Relaxed structures from a DFT study of Bi at the coincidence interface of Cu(111) with N-terminated WC-type TaN(0001)

They can include metastable forms and reference structures, such as a clean host or a free molecule. Learned potentials proposed many of the starting structures, and made any amorphous part.

A periodic cell (BiCu83N36Ta27), relaxed in r2SCAN with the first 30 atoms held:
147
Lattice="7.5849 4.3791 0 -7.5849 4.3791 0 0 0 23.9352" pbc="T T T"
Ta 0.839 1.458 19.832
Ta -1.682 2.921 19.832
Ta 3.375 2.921 19.832
Ta -4.218 4.385 19.832
Ta 0.839 4.386 19.832
Ta 5.896 4.386 19.832
Ta -1.69 5.837 19.832
Ta 3.367 5.837 19.832
Ta 0.846 7.3 19.832
N -3.373 2.922 20.979
N 1.684 2.921 20.979
N -0.844 7.301 20.979
N -0.844 1.462 21.097
N -5.901 4.381 21.088
N -0.844 4.381 21.088
N 4.212 4.381 21.088
N -3.372 5.841 21.097
N 1.684 5.841 21.097
Cu 0.449 0.778 22.65
Cu -0.899 2.923 22.65
Cu 4.158 2.923 22.65
Cu -4.611 5.063 22.65
Cu 0.446 5.063 22.65
Cu 5.502 5.063 22.65
Cu -2.079 5.157 22.65
Cu 2.977 5.157 22.65
Cu 1.63 7.302 22.65
Cu -3.373 2.922 22.855
Cu 1.684 2.921 22.855
Cu -0.844 7.301 22.855
Cu -2.103 2.169 0.821
Cu 0.397 2.196 0.821
Cu 2.956 2.17 0.827
Cu -5.903 4.381 0.758
Cu -3.36 4.399 0.826
Cu -0.846 4.378 0.759
Cu 1.701 4.398 0.826
Cu 4.213 4.381 0.759
Cu 6.756 4.398 0.821
Cu 0.425 6.546 0.826
Cu -2.131 6.573 0.827
Cu 2.923 6.577 0.827
Cu 1.684 1.46 2.849
Cu -2.104 3.652 2.849
Cu 0.423 3.657 2.85
Cu 5.479 3.656 2.85
Cu 4.211 5.838 2.85
Cu 0.426 8.03 2.85
Cu -0.842 1.464 2.863
Cu -4.647 3.664 2.854
Cu 2.967 3.658 2.854
Cu -3.371 5.843 2.884
Cu -0.846 5.824 2.854
Cu 1.686 5.843 2.882
Cu 0.428 0.733 4.89
Cu -3.393 2.94 4.889
Cu -0.838 2.929 4.89
Cu 1.717 2.94 4.89
Cu 4.231 2.927 4.92
Cu -4.638 5.125 4.92
Cu -2.109 5.102 4.92
Cu 0.429 5.104 4.919
Cu 2.961 5.123 4.919
Cu 5.479 5.113 4.891
Cu -0.838 7.273 4.889
Cu 1.678 7.307 4.918
Cu -2.159 2.23 6.879
Cu 0.483 2.226 6.879
Cu 6.743 4.318 6.879
Cu 2.978 2.207 6.983
Cu -5.896 4.386 6.964
Cu -3.39 4.399 6.983
Cu -0.841 4.383 6.964
Cu 1.706 4.4 6.978
Cu 4.219 4.383 6.963
Cu -2.106 6.545 6.983
Cu 0.43 6.551 6.979
Cu 2.93 6.58 6.978
Cu 0.46 3.755 9.042
Cu 4.111 5.822 9.042
Cu 0.495 7.952 9.041
Cu 1.814 1.443 9.055
Bi -0.841 1.463 9.115
Cu -4.639 3.641 9.051
Cu 5.399 3.557 9.054
Cu 2.946 3.667 9.052
Cu -2.146 3.773 9.054
Cu -3.368 5.843 9.12
Cu -0.825 5.843 9.051
Cu 1.688 5.844 9.123
Cu -3.371 2.916 10.994
Cu 1.681 2.929 10.994
Cu -0.833 7.304 10.993
Cu 4.142 2.906 11.196
Cu -4.583 5.058 11.196
Cu 0.455 5.087 11.197
Cu -2.082 5.182 11.196
Cu 2.959 5.152 11.197
Cu 1.649 7.288 11.198
Cu 0.512 0.76 11.31
Cu -0.907 2.985 11.31
Cu 5.458 5.021 11.31
N -0.844 1.463 12.781
N -5.889 4.375 12.775
N -0.843 4.396 12.775
N 4.202 4.377 12.775
N -3.372 5.842 12.767
N 1.684 5.842 12.766
N -3.368 2.919 12.874
N 1.681 2.92 12.874
N -0.844 7.307 12.874
Ta 0.842 1.459 14.041
Ta -1.683 2.924 14.04
Ta 3.373 2.92 14.025
Ta -4.213 4.386 14.025
Ta 0.842 4.385 14.025
Ta 5.897 4.383 14.04
Ta -1.691 5.84 14.025
Ta 3.368 5.839 14.025
Ta 0.846 7.301 14.025
N -0.844 1.462 15.518
N -3.371 2.922 15.518
N 1.685 2.921 15.519
N -5.899 4.381 15.514
N -0.844 4.383 15.514
N 4.212 4.381 15.514
N -3.372 5.841 15.514
N 1.685 5.841 15.511
N -0.844 7.302 15.519
Ta 0.842 1.462 16.933
Ta -1.687 2.922 16.933
Ta 3.37 2.922 16.93
Ta -4.215 4.381 16.93
Ta 0.842 4.382 16.929
Ta 5.898 4.381 16.933
Ta -1.686 5.842 16.93
Ta 3.37 5.841 16.929
Ta 0.842 7.301 16.929
N -0.844 1.462 18.349
N -3.373 2.921 18.341
N 1.685 2.922 18.341
N -5.9 4.381 18.346
N -0.843 4.382 18.346
N 4.212 4.381 18.346
N -3.372 5.841 18.347
N 1.684 5.841 18.347
N -0.844 7.301 18.341

A periodic cell (BiCu83N36Ta27), relaxed in r2SCAN with the first 30 atoms held:
147
Lattice="7.5849 4.3791 0 -7.5849 4.3791 0 0 0 23.9352" pbc="T T T"
Ta 0.839 1.458 19.832
Ta -1.682 2.921 19.832
Ta 3.375 2.921 19.832
Ta -4.218 4.385 19.832
Ta 0.839 4.386 19.832
Ta 5.896 4.386 19.832
Ta -1.69 5.837 19.832
Ta 3.367 5.837 19.832
Ta 0.846 7.3 19.832
N -3.373 2.922 20.979
N 1.684 2.921 20.979
N -0.844 7.301 20.979
N -0.844 1.462 21.097
N -5.901 4.381 21.088
N -0.844 4.381 21.088
N 4.212 4.381 21.088
N -3.372 5.841 21.097
N 1.684 5.841 21.097
Cu 0.449 0.778 22.65
Cu -0.899 2.923 22.65
Cu 4.158 2.923 22.65
Cu -4.611 5.063 22.65
Cu 0.446 5.063 22.65
Cu 5.502 5.063 22.65
Cu -2.079 5.157 22.65
Cu 2.977 5.157 22.65
Cu 1.63 7.302 22.65
Cu -3.373 2.922 22.855
Cu 1.684 2.921 22.855
Cu -0.844 7.301 22.855
Cu -2.103 2.171 0.824
Cu 0.392 2.196 0.82
Cu 2.949 2.172 0.825
Cu -5.905 4.379 0.763
Cu -3.363 4.402 0.827
Cu -0.85 4.382 0.756
Cu 1.697 4.402 0.819
Cu 4.21 4.383 0.763
Cu 6.752 4.396 0.829
Cu 0.423 6.547 0.824
Cu -2.137 6.578 0.827
Cu 2.925 6.579 0.83
Cu 1.672 1.456 2.849
Cu -2.108 3.66 2.848
Cu 0.413 3.662 2.839
Cu 2.951 3.661 2.848
Cu -0.856 5.838 2.849
Cu -0.847 1.464 2.872
Cu -4.643 3.662 2.865
Cu 5.469 3.661 2.866
Cu 1.684 5.846 2.872
Cu 4.217 5.846 2.858
Cu -3.389 5.854 2.878
Cu 0.423 8.022 2.857
Cu 0.414 0.706 4.892
Cu -3.367 2.94 4.924
Cu -0.849 2.929 4.888
Cu 1.683 2.929 4.885
Cu 4.198 2.942 4.923
Cu -4.658 5.126 4.923
Cu -2.141 5.134 4.888
Cu 0.416 5.123 4.888
Cu 2.972 5.135 4.894
Cu 5.486 5.12 4.926
Cu -0.852 7.295 4.922
Cu 1.69 7.298 4.923
Cu 0.416 2.117 6.876
Cu -0.921 4.431 6.861
Cu 1.74 4.428 6.88
Cu -2.109 2.2 6.984
Cu 2.94 2.208 6.993
Cu -5.908 4.367 6.969
Cu -3.411 4.412 6.979
Cu 4.224 4.401 6.972
Cu 6.729 4.372 6.989
Cu -2.145 6.588 6.976
Cu 0.425 6.579 6.981
Cu 2.956 6.582 6.992
Cu -2.24 3.692 9.043
Bi 0.376 3.652 9.039
Cu -0.905 5.943 9.027
Cu -0.913 1.368 9.138
Cu 1.748 1.358 9.068
Cu -4.662 3.65 9.056
Cu 3.054 3.686 9.068
Cu 5.455 3.655 9.059
Cu 4.217 5.837 9.053
Cu -3.385 5.86 9.125
Cu 1.726 5.94 9.142
Cu 0.422 8.056 9.052
Cu -3.397 2.909 10.999
Cu 1.782 2.879 11.046
Cu -0.831 7.312 10.997
Cu 0.442 0.782 11.209
Cu 4.204 2.903 11.21
Cu 5.487 5.045 11.209
Cu -4.583 5.057 11.208
Cu -2.068 5.154 11.191
Cu 2.982 5.157 11.207
Cu 1.638 7.331 11.208
Cu -0.976 2.884 11.296
Cu 0.467 5.125 11.305
N -0.839 1.458 12.777
N -5.896 4.381 12.763
N -0.84 4.384 12.766
N 4.217 4.382 12.763
N -3.369 5.841 12.769
N 1.693 5.841 12.781
N -3.368 2.918 12.876
N 1.683 2.921 12.896
N -0.839 7.304 12.875
Ta 0.842 1.455 14.032
Ta -1.681 2.923 14.037
Ta 3.38 2.924 14.029
Ta -4.213 4.387 14.022
Ta 0.841 4.384 14.042
Ta 5.898 4.384 14.027
Ta -1.686 5.838 14.026
Ta 3.373 5.837 14.027
Ta 0.85 7.3 14.026
N -0.843 1.461 15.515
N -3.37 2.921 15.518
N 1.687 2.921 15.522
N -5.898 4.381 15.512
N -0.844 4.382 15.514
N 4.215 4.381 15.513
N -3.37 5.841 15.512
N 1.686 5.842 15.516
N -0.842 7.301 15.518
Ta 0.843 1.462 16.931
Ta -1.686 2.921 16.932
Ta 3.371 2.921 16.93
Ta -4.214 4.381 16.929
Ta 0.843 4.381 16.933
Ta 5.9 4.381 16.93
Ta -1.685 5.842 16.929
Ta 3.372 5.841 16.93
Ta 0.843 7.301 16.93
N -0.843 1.462 18.347
N -3.372 2.922 18.341
N 1.686 2.921 18.342
N -5.9 4.381 18.346
N -0.844 4.382 18.347
N 4.213 4.382 18.346
N -3.372 5.841 18.347
N 1.685 5.842 18.348
N -0.843 7.301 18.34

A periodic cell (BiCu83N36Ta27), relaxed in r2SCAN with the first 30 atoms held:
147
Lattice="7.5849 4.3791 0 -7.5849 4.3791 0 0 0 23.9352" pbc="T T T"
Ta 0.839 1.458 19.832
Ta -1.682 2.921 19.832
Ta 3.375 2.921 19.832
Ta -4.218 4.385 19.832
Ta 0.839 4.386 19.832
Ta 5.896 4.386 19.832
Ta -1.69 5.837 19.832
Ta 3.367 5.837 19.832
Ta 0.846 7.3 19.832
N -3.373 2.922 20.979
N 1.684 2.921 20.979
N -0.844 7.301 20.979
N -0.844 1.462 21.097
N -5.901 4.381 21.088
N -0.844 4.381 21.088
N 4.212 4.381 21.088
N -3.372 5.841 21.097
N 1.684 5.841 21.097
Cu 0.449 0.778 22.65
Cu -0.899 2.923 22.65
Cu 4.158 2.923 22.65
Cu -4.611 5.063 22.65
Cu 0.446 5.063 22.65
Cu 5.502 5.063 22.65
Cu -2.079 5.157 22.65
Cu 2.977 5.157 22.65
Cu 1.63 7.302 22.65
Cu -3.373 2.922 22.855
Cu 1.684 2.921 22.855
Cu -0.844 7.301 22.855
Cu -2.102 2.169 0.824
Cu 0.395 2.196 0.818
Cu 2.954 2.168 0.818
Cu -5.902 4.378 0.758
Cu -3.359 4.398 0.825
Cu -0.848 4.381 0.758
Cu 1.698 4.399 0.818
Cu 4.213 4.382 0.758
Cu 6.756 4.397 0.825
Cu 0.424 6.548 0.825
Cu -2.132 6.577 0.825
Cu 2.925 6.574 0.825
Cu 1.68 1.452 2.838
Cu 0.414 3.659 2.838
Cu 2.957 3.654 2.838
Cu -0.84 1.466 2.867
Cu -4.64 3.652 2.855
Cu -2.107 3.654 2.855
Cu 5.477 3.66 2.855
Cu -3.379 5.845 2.867
Cu -0.854 5.836 2.855
Cu 1.682 5.836 2.867
Cu 4.212 5.838 2.855
Cu 0.426 8.027 2.855
Cu 0.426 0.729 4.895
Cu -3.371 2.922 4.924
Cu -0.842 2.932 4.894
Cu 1.686 2.923 4.873
Cu 4.215 2.931 4.894
Cu -4.643 5.109 4.894
Cu -2.132 5.124 4.902
Cu 0.413 5.11 4.895
Cu 2.955 5.109 4.893
Cu 5.499 5.128 4.9
Cu -0.843 7.302 4.92
Cu 1.687 7.277 4.901
Cu 0.419 2.188 6.925
Cu 2.955 2.194 6.923
Cu -5.901 4.316 6.9
Cu -0.902 4.416 6.9
Cu 1.681 4.388 6.923
Cu 4.272 4.416 6.899
Cu -2.084 2.217 6.982
Cu -3.405 4.393 6.982
Cu 6.764 4.393 6.978
Cu 0.418 6.547 6.978
Cu 2.956 6.541 6.982
Cu -2.128 6.586 6.979
Cu 1.698 1.31 8.843
Cu 0.284 3.721 8.843
Cu 3.076 3.741 8.842
Cu -4.655 3.599 9.034
Cu -2.144 3.699 9.034
Cu 5.502 3.669 9.031
Cu -0.868 5.856 9.032
Cu 4.271 5.853 9.033
Cu 0.423 8.005 9.031
Cu -0.831 1.47 9.086
Cu 1.683 5.831 9.087
Cu -3.382 5.852 9.087
Bi 1.686 2.924 10.831
Cu -3.371 2.923 10.98
Cu -0.843 7.303 10.985
Cu 0.395 0.668 11.174
Cu -0.982 2.934 11.178
Cu 4.284 2.935 11.176
Cu -4.575 4.987 11.18
Cu 5.516 5.083 11.177
Cu -2.1 5.162 11.177
Cu 0.377 5.168 11.177
Cu 3.028 5.228 11.178
Cu 1.639 7.284 11.178
N -0.834 1.464 12.767
N -5.901 4.387 12.764
N -0.84 4.381 12.763
N 4.21 4.379 12.764
N -3.379 5.849 12.767
N 1.681 5.833 12.767
N -3.373 2.922 12.865
N -0.844 7.301 12.87
N 1.685 2.922 12.972
Ta -1.68 2.922 14.019
Ta -4.217 4.387 14.02
Ta 5.897 4.385 14.018
Ta -1.689 5.839 14.019
Ta 3.367 5.836 14.02
Ta 0.845 7.301 14.018
Ta 0.833 1.445 14.059
Ta 3.389 2.923 14.059
Ta 0.832 4.397 14.059
N -0.848 1.461 15.514
N -3.372 2.922 15.512
N 1.685 2.922 15.544
N -5.899 4.377 15.514
N -0.848 4.383 15.513
N 4.216 4.385 15.514
N -3.369 5.839 15.515
N 1.685 5.845 15.515
N -0.844 7.301 15.517
Ta 0.842 1.462 16.937
Ta -1.688 2.922 16.928
Ta 3.37 2.922 16.937
Ta -4.214 4.38 16.928
Ta 0.841 4.382 16.937
Ta 5.899 4.381 16.929
Ta -1.687 5.842 16.929
Ta 3.371 5.843 16.928
Ta 0.841 7.301 16.929
N -0.845 1.462 18.348
N -3.372 2.922 18.34
N 1.684 2.922 18.345
N -5.9 4.38 18.347
N -0.846 4.382 18.347
N 4.213 4.383 18.347
N -3.372 5.84 18.348
N 1.685 5.842 18.348
N -0.844 7.301 18.34

A periodic cell (BiCu83N36Ta27), relaxed in r2SCAN with the first 30 atoms held:
147
Lattice="7.5849 4.3791 0 -7.5849 4.3791 0 0 0 23.9352" pbc="T T T"
Ta 0.839 1.458 19.832
Ta -1.682 2.921 19.832
Ta 3.375 2.921 19.832
Ta -4.218 4.385 19.832
Ta 0.839 4.386 19.832
Ta 5.896 4.386 19.832
Ta -1.69 5.837 19.832
Ta 3.367 5.837 19.832
Ta 0.846 7.3 19.832
N -3.373 2.922 20.979
N 1.684 2.921 20.979
N -0.844 7.301 20.979
N -0.844 1.462 21.097
N -5.901 4.381 21.088
N -0.844 4.381 21.088
N 4.212 4.381 21.088
N -3.372 5.841 21.097
N 1.684 5.841 21.097
Cu 0.449 0.778 22.65
Cu -0.899 2.923 22.65
Cu 4.158 2.923 22.65
Cu -4.611 5.063 22.65
Cu 0.446 5.063 22.65
Cu 5.502 5.063 22.65
Cu -2.079 5.157 22.65
Cu 2.977 5.157 22.65
Cu 1.63 7.302 22.65
Cu -3.373 2.922 22.855
Cu 1.684 2.921 22.855
Cu -0.844 7.301 22.855
Cu -2.097 2.169 0.823
Cu 0.399 2.198 0.823
Cu 2.96 2.168 0.817
Cu -5.896 4.381 0.754
Cu -3.353 4.4 0.817
Cu -0.84 4.383 0.759
Cu 1.705 4.399 0.823
Cu 4.217 4.38 0.758
Cu 6.762 4.4 0.823
Cu 0.431 6.549 0.823
Cu -2.124 6.578 0.823
Cu 2.929 6.573 0.823
Cu 1.689 1.457 2.841
Cu 2.966 3.647 2.841
Cu -4.628 3.655 2.841
Cu -2.095 3.656 2.842
Cu 0.443 8.037 2.844
Cu -0.836 1.467 2.877
Cu 0.425 3.661 2.853
Cu 5.489 3.661 2.852
Cu -3.36 5.844 2.861
Cu -0.833 5.839 2.855
Cu 1.693 5.84 2.875
Cu 4.22 5.832 2.851
Cu 0.436 0.741 4.899
Cu -3.357 2.918 4.892
Cu -0.846 2.941 4.898
Cu 1.696 2.923 4.891
Cu 4.239 2.924 4.889
Cu -4.62 5.114 4.877
Cu -2.088 5.12 4.892
Cu 0.438 5.118 4.922
Cu 2.965 5.087 4.893
Cu 5.496 5.116 4.92
Cu -0.803 7.319 4.896
Cu 1.708 7.302 4.896
Cu 0.388 2.221 6.914
Cu 2.98 2.199 6.914
Cu -5.877 4.385 6.915
Cu -3.348 4.39 6.92
Cu 2.97 6.503 6.905
Cu -2.034 6.599 6.908
Cu -2.1 2.202 6.98
Cu -0.835 4.405 6.962
Cu 1.694 4.365 6.977
Cu 4.244 4.36 6.953
Cu 6.777 4.409 6.985
Cu 0.474 6.583 6.985
Cu 1.622 1.527 8.85
Cu -4.615 3.509 8.842
Cu -3.237 5.915 8.888
Cu -2.09 3.683 9.026
Cu 0.386 3.665 9.027
Cu 2.979 3.653 9.021
Cu 5.521 3.666 9.018
Cu 4.251 5.778 9.013
Cu -0.768 5.858 9.026
Cu 0.472 8.068 9.043
Cu -0.851 1.487 9.096
Cu 1.711 5.794 9.088
Bi -4.614 5.041 10.947
Cu -3.349 2.813 10.963
Cu 1.652 2.929 10.96
Cu -0.836 7.318 10.981
Cu 4.253 2.997 11.143
Cu -1.943 5.179 11.142
Cu 0.318 0.767 11.181
Cu -0.906 2.918 11.184
Cu 0.469 5.014 11.178
Cu 2.97 5.104 11.176
Cu 5.486 5.084 11.171
Cu 1.559 7.157 11.169
N -0.851 1.47 12.77
N -5.937 4.378 12.835
N -0.847 4.389 12.758
N 4.209 4.389 12.759
N 1.673 5.844 12.768
N -3.361 5.864 12.834
N -3.389 2.946 12.869
N 1.685 2.916 12.862
N -0.847 7.3 12.87
Ta 0.832 1.467 14.039
Ta -1.69 2.928 14.02
Ta 3.368 2.93 14.034
Ta 0.838 4.381 14.017
Ta 5.891 4.388 14.017
Ta -1.684 5.835 14.035
Ta 3.363 5.843 14.018
Ta 0.839 7.292 14.038
Ta -4.218 4.381 14.077
N -0.851 1.464 15.511
N -3.373 2.92 15.521
N 1.682 2.922 15.521
N -5.905 4.381 15.531
N -0.845 4.381 15.511
N 4.211 4.386 15.509
N -3.373 5.843 15.53
N 1.683 5.839 15.513
N -0.847 7.302 15.52
Ta 0.838 1.463 16.933
Ta -1.689 2.922 16.929
Ta 3.368 2.924 16.931
Ta -4.217 4.382 16.94
Ta 0.84 4.381 16.928
Ta 5.896 4.383 16.927
Ta -1.688 5.842 16.933
Ta 3.368 5.841 16.928
Ta 0.838 7.301 16.934
N -0.846 1.463 18.347
N -3.373 2.92 18.343
N 1.683 2.923 18.341
N -5.903 4.382 18.35
N -0.845 4.382 18.346
N 4.212 4.383 18.346
N 1.683 5.84 18.347
N -0.846 7.302 18.342
N -3.373 5.843 18.35

A slab (BiCu83N36Ta27), relaxed in r2SCAN with the first 30 atoms held:
147
Lattice="7.5849 4.3791 0 -7.5849 4.3791 0 0 0 35.15" pbc="T T F"
Ta 0.838 1.462 13.418
Ta -1.683 2.925 13.418
Ta 3.374 2.925 13.418
Ta -4.218 4.389 13.418
Ta 0.839 4.39 13.418
Ta 5.895 4.39 13.418
Ta -1.69 5.841 13.418
Ta 3.366 5.841 13.418
Ta 0.846 7.304 13.418
N -3.373 2.926 14.565
N 1.684 2.925 14.565
N -0.845 7.305 14.565
N -0.845 1.466 14.683
N -5.901 4.385 14.675
N -0.845 4.385 14.675
N 4.212 4.385 14.675
N -3.373 5.845 14.683
N 1.684 5.845 14.683
Cu 0.448 0.782 16.236
Cu -0.899 2.927 16.236
Cu 4.157 2.927 16.236
Cu -4.612 5.067 16.236
Cu 0.445 5.067 16.236
Cu 5.502 5.067 16.236
Cu -2.08 5.161 16.236
Cu 2.977 5.161 16.236
Cu 1.629 7.306 16.236
Cu -3.373 2.926 16.441
Cu 1.684 2.925 16.441
Cu -0.845 7.305 16.441
N -0.844 1.464 6.495
N -3.372 2.923 6.495
N 1.685 2.924 6.495
N -5.9 4.383 6.495
N -0.844 4.383 6.495
N 4.213 4.383 6.495
N -3.372 5.843 6.495
N 1.685 5.843 6.495
N -0.844 7.303 6.495
Ta 0.84 1.467 7.538
Ta -1.688 2.926 7.538
Ta 3.368 2.926 7.539
Ta -4.216 4.386 7.538
Ta 0.84 4.386 7.538
Ta 5.897 4.386 7.538
Ta -1.688 5.846 7.538
Ta 3.368 5.846 7.538
Ta 0.84 7.305 7.538
N -0.845 1.466 9.103
N -3.373 2.926 9.103
N 1.683 2.926 9.104
N -5.902 4.386 9.103
N -0.845 4.385 9.103
N 4.211 4.386 9.103
N -3.373 5.845 9.103
N 1.683 5.845 9.103
N -0.845 7.305 9.103
Ta 0.841 1.466 10.509
Ta -1.688 2.925 10.509
Ta 3.369 2.925 10.509
Ta -4.216 4.385 10.509
Ta 0.841 4.385 10.509
Ta 5.897 4.385 10.509
Ta -1.687 5.845 10.509
Ta 3.369 5.845 10.509
Ta 0.84 7.305 10.509
N -0.845 1.466 11.931
N -3.373 2.925 11.925
N 1.684 2.925 11.925
N -5.901 4.385 11.931
N -0.845 4.385 11.931
N 4.212 4.385 11.931
N -3.373 5.845 11.931
N 1.684 5.845 11.931
N -0.845 7.305 11.925
Cu -5.901 4.384 18.296
Cu -0.845 4.385 18.296
Cu 4.213 4.385 18.298
Cu -2.102 2.176 18.367
Cu 0.399 2.2 18.367
Cu 2.955 2.175 18.367
Cu -3.359 4.4 18.366
Cu 1.699 4.402 18.367
Cu 6.756 4.401 18.367
Cu -2.129 6.58 18.366
Cu 0.424 6.554 18.366
Cu 2.928 6.579 18.366
Cu -0.847 1.465 20.435
Cu 1.681 1.458 20.411
Cu -4.643 3.662 20.413
Cu -2.101 3.659 20.412
Cu 0.415 3.661 20.411
Cu 2.955 3.657 20.411
Cu 5.471 3.661 20.411
Cu -3.372 5.845 20.437
Cu -0.848 5.836 20.413
Cu 1.683 5.847 20.436
Cu 4.209 5.837 20.412
Cu 0.429 8.035 20.412
Cu 0.423 0.74 22.486
Cu -3.369 2.927 22.468
Cu -0.84 2.928 22.486
Cu 1.688 2.928 22.473
Cu 4.215 2.929 22.487
Cu -4.635 5.118 22.489
Cu -2.101 5.114 22.491
Cu 0.423 5.116 22.488
Cu 2.951 5.116 22.488
Cu 5.474 5.114 22.49
Cu -0.841 7.307 22.468
Cu 1.687 7.313 22.491
Cu -2.112 2.196 24.544
Cu -3.369 4.384 24.544
Cu 6.738 4.383 24.544
Cu -2.103 6.574 24.544
Cu 0.42 6.58 24.544
Cu 2.949 6.582 24.545
Cu 0.425 2.2 24.552
Cu 2.947 2.199 24.554
Cu -5.901 4.396 24.557
Cu -0.836 4.382 24.557
Cu 1.685 4.384 24.554
Cu 4.205 4.382 24.558
Cu -0.839 1.471 26.597
Cu 1.687 1.491 26.636
Cu 0.442 3.648 26.636
Cu 2.933 3.648 26.635
Cu -4.634 3.666 26.602
Cu -2.099 3.655 26.6
Cu 5.473 3.656 26.599
Cu -3.371 5.849 26.599
Cu -0.835 5.845 26.602
Cu 1.687 5.847 26.599
Cu 4.209 5.844 26.599
Cu 0.423 8.046 26.6
Cu -3.37 2.93 28.633
Cu -2.104 5.118 28.629
Cu 5.478 5.118 28.627
Cu -0.841 7.307 28.633
Cu 1.687 7.31 28.63
Cu 0.405 0.711 28.651
Cu -0.875 2.928 28.652
Cu 4.249 2.928 28.652
Cu -4.615 5.09 28.655
Cu 0.407 5.148 28.656
Cu 2.966 5.148 28.651
Bi 1.687 2.929 29.655

A slab (BiCu84N36Ta27), relaxed in r2SCAN with the first 30 atoms held:
148
Lattice="7.5849 4.3791 0 -7.5849 4.3791 0 0 0 35.15" pbc="T T F"
Ta 0.838 1.462 13.418
Ta -1.683 2.925 13.418
Ta 3.374 2.925 13.418
Ta -4.218 4.389 13.418
Ta 0.839 4.39 13.418
Ta 5.895 4.39 13.418
Ta -1.69 5.841 13.418
Ta 3.366 5.841 13.418
Ta 0.846 7.304 13.418
N -3.373 2.926 14.565
N 1.684 2.925 14.565
N -0.845 7.305 14.565
N -0.845 1.466 14.683
N -5.901 4.385 14.675
N -0.845 4.385 14.675
N 4.212 4.385 14.675
N -3.373 5.845 14.683
N 1.684 5.845 14.683
Cu 0.448 0.782 16.236
Cu -0.899 2.927 16.236
Cu 4.157 2.927 16.236
Cu -4.612 5.067 16.236
Cu 0.445 5.067 16.236
Cu 5.502 5.067 16.236
Cu -2.08 5.161 16.236
Cu 2.977 5.161 16.236
Cu 1.629 7.306 16.236
Cu -3.373 2.926 16.441
Cu 1.684 2.925 16.441
Cu -0.845 7.305 16.441
N -0.844 1.464 6.496
N -3.372 2.924 6.496
N 1.685 2.924 6.496
N -5.9 4.383 6.495
N -0.844 4.383 6.495
N 4.213 4.383 6.496
N -3.372 5.843 6.495
N 1.685 5.843 6.495
N -0.844 7.303 6.496
Ta 0.84 1.466 7.539
Ta -1.688 2.926 7.539
Ta 3.368 2.926 7.539
Ta -4.217 4.386 7.539
Ta 0.84 4.386 7.539
Ta 5.896 4.386 7.539
Ta -1.688 5.846 7.539
Ta 3.368 5.846 7.539
Ta 0.84 7.305 7.539
N -0.845 1.466 9.103
N -3.373 2.926 9.104
N 1.683 2.926 9.104
N -5.902 4.386 9.104
N -0.845 4.386 9.103
N 4.211 4.385 9.103
N -3.373 5.845 9.103
N 1.683 5.845 9.103
N -0.845 7.305 9.104
Ta 0.841 1.466 10.51
Ta -1.688 2.925 10.509
Ta 3.369 2.925 10.51
Ta -4.216 4.385 10.509
Ta 0.841 4.385 10.509
Ta 5.897 4.385 10.509
Ta -1.687 5.845 10.509
Ta 3.369 5.845 10.509
Ta 0.84 7.305 10.509
N -0.845 1.466 11.931
N -3.373 2.925 11.925
N 1.683 2.926 11.925
N -5.901 4.385 11.931
N -0.845 4.386 11.93
N 4.212 4.385 11.931
N -3.373 5.845 11.932
N 1.683 5.845 11.931
N -0.844 7.304 11.925
Cu -5.902 4.384 18.299
Cu -0.845 4.385 18.3
Cu 4.212 4.385 18.294
Cu -2.103 2.175 18.366
Cu 0.397 2.2 18.362
Cu 2.953 2.176 18.366
Cu -3.358 4.402 18.363
Cu 1.698 4.401 18.367
Cu 6.755 4.401 18.367
Cu -2.13 6.58 18.367
Cu 0.426 6.554 18.364
Cu 2.926 6.58 18.367
Cu -0.845 1.468 20.435
Cu 1.679 1.46 20.411
Cu -4.641 3.661 20.41
Cu -2.103 3.658 20.41
Cu 0.415 3.66 20.411
Cu 2.956 3.657 20.411
Cu 5.471 3.662 20.411
Cu -3.374 5.845 20.434
Cu -0.847 5.838 20.411
Cu 1.682 5.845 20.435
Cu 4.209 5.836 20.411
Cu 0.427 8.035 20.411
Cu 0.42 0.736 22.488
Cu -3.371 2.924 22.47
Cu -0.845 2.93 22.484
Cu 1.685 2.929 22.475
Cu 4.214 2.927 22.484
Cu -4.64 5.118 22.483
Cu -2.104 5.118 22.483
Cu 0.421 5.115 22.488
Cu 2.948 5.114 22.488
Cu 5.477 5.114 22.488
Cu -0.842 7.308 22.475
Cu 1.687 7.309 22.483
Cu -2.108 2.194 24.544
Cu 0.415 2.202 24.546
Cu 2.945 2.2 24.543
Cu -5.904 4.389 24.547
Cu -3.372 4.386 24.528
Cu -0.84 4.388 24.547
Cu 4.212 4.379 24.549
Cu -2.104 6.58 24.544
Cu 0.427 6.581 24.547
Cu 2.949 6.573 24.544
Cu 1.685 4.386 24.568
Cu 6.741 4.386 24.568
Cu -0.851 1.481 26.624
Cu 1.679 1.476 26.596
Cu 2.956 3.644 26.626
Cu 5.475 3.643 26.625
Cu -4.626 3.663 26.594
Cu -2.112 3.663 26.596
Cu 0.408 3.663 26.626
Cu -3.369 5.841 26.594
Cu 4.216 5.839 26.596
Cu -0.834 5.853 26.596
Cu 1.698 5.861 26.623
Cu 0.439 8.042 26.624
Cu -3.369 2.854 28.635
Cu -4.7 5.156 28.634
Cu -2.041 5.155 28.639
Cu 0.398 0.756 28.655
Cu -0.864 2.941 28.696
Cu 1.661 2.942 28.657
Cu 4.215 2.902 28.697
Cu 0.447 5.135 28.655
Cu 2.953 5.089 28.655
Cu 5.477 5.089 28.655
Cu -0.816 7.321 28.655
Cu 1.709 7.321 28.695
Bi -3.378 4.389 30.74
